Relaxed structures: P-3m1 SnSe2(0001) on P-3m1 CaZn2P2(0001)

1 cell of SnSe2(0001) on 1 of CaZn2P2(0001), with [2-1-10] along [11-20]; the film is strained by +4.4% and +4.4% in the plane and −4.5% along its normal. The learned potential PET-MAD placed the film on the substrate, for up to three pairs of terminations. DFT then relaxed up to 6 Å on each side of the interface, with the rest of the substrate held and the rest of the film rigid, and the same atoms of each slab alone.

The interface (4 Ca, 8 P, 8 Se, 4 Sn and 8 Zn atoms), relaxed in r2SCAN+rVV10:
32
Lattice="4.0037 0 0 -2.0019 3.4673 0 0 0 61.44" pbc="T T F"
Zn 2 1.157 6.564
P -0.003 2.312 6.92
Ca 4.003 0 8.832
P 2.002 1.155 10.603
Zn 0 2.312 11.299
Zn 2.002 1.156 13.107
P 0 2.312 13.812
Ca 0 0 15.599
P 2.002 1.156 17.385
Zn 0 2.312 18.09
Zn 2.002 1.156 19.898
P 0 2.312 20.602
Ca 0 0 22.389
P 2.002 1.156 24.175
Zn 0 2.312 24.88
Zn 2.002 1.156 26.688
P 0.005 2.309 27.366
Ca -1.996 3.465 29.2
P 2.006 1.155 30.968
Zn 0.01 2.307 31.563
Se -0.012 2.331 34.129
Sn 3.982 0.027 35.674
Se 1.97 1.19 37.17
Se -0.031 2.353 40.038
Sn 3.972 0.041 41.556
Se 1.97 1.197 43.076
Se -0.031 2.353 45.976
Sn 3.972 0.041 47.495
Se 1.97 1.197 49.014
Se -0.015 2.369 51.897
Sn -0.017 0.053 53.416
Se 1.981 1.211 54.927

The strained slab of P-3m1 SnSe2(0001) alone (8 Se and 4 Sn atoms), relaxed in r2SCAN+rVV10:
12
Lattice="4.0037 0 0 -2.0019 3.4673 0 0 0 34.56" pbc="T T F"
Se -0.026 2.352 6.885
Sn 3.978 0.041 8.392
Se 1.976 1.197 9.912
Se -0.032 2.358 12.786
Sn 3.971 0.047 14.304
Se 1.968 1.203 15.824
Se -0.032 2.358 18.725
Sn 3.971 0.047 20.243
Se 1.968 1.203 21.762
Se -0.017 2.375 24.645
Sn -0.019 0.059 26.165
Se 1.98 1.217 27.675
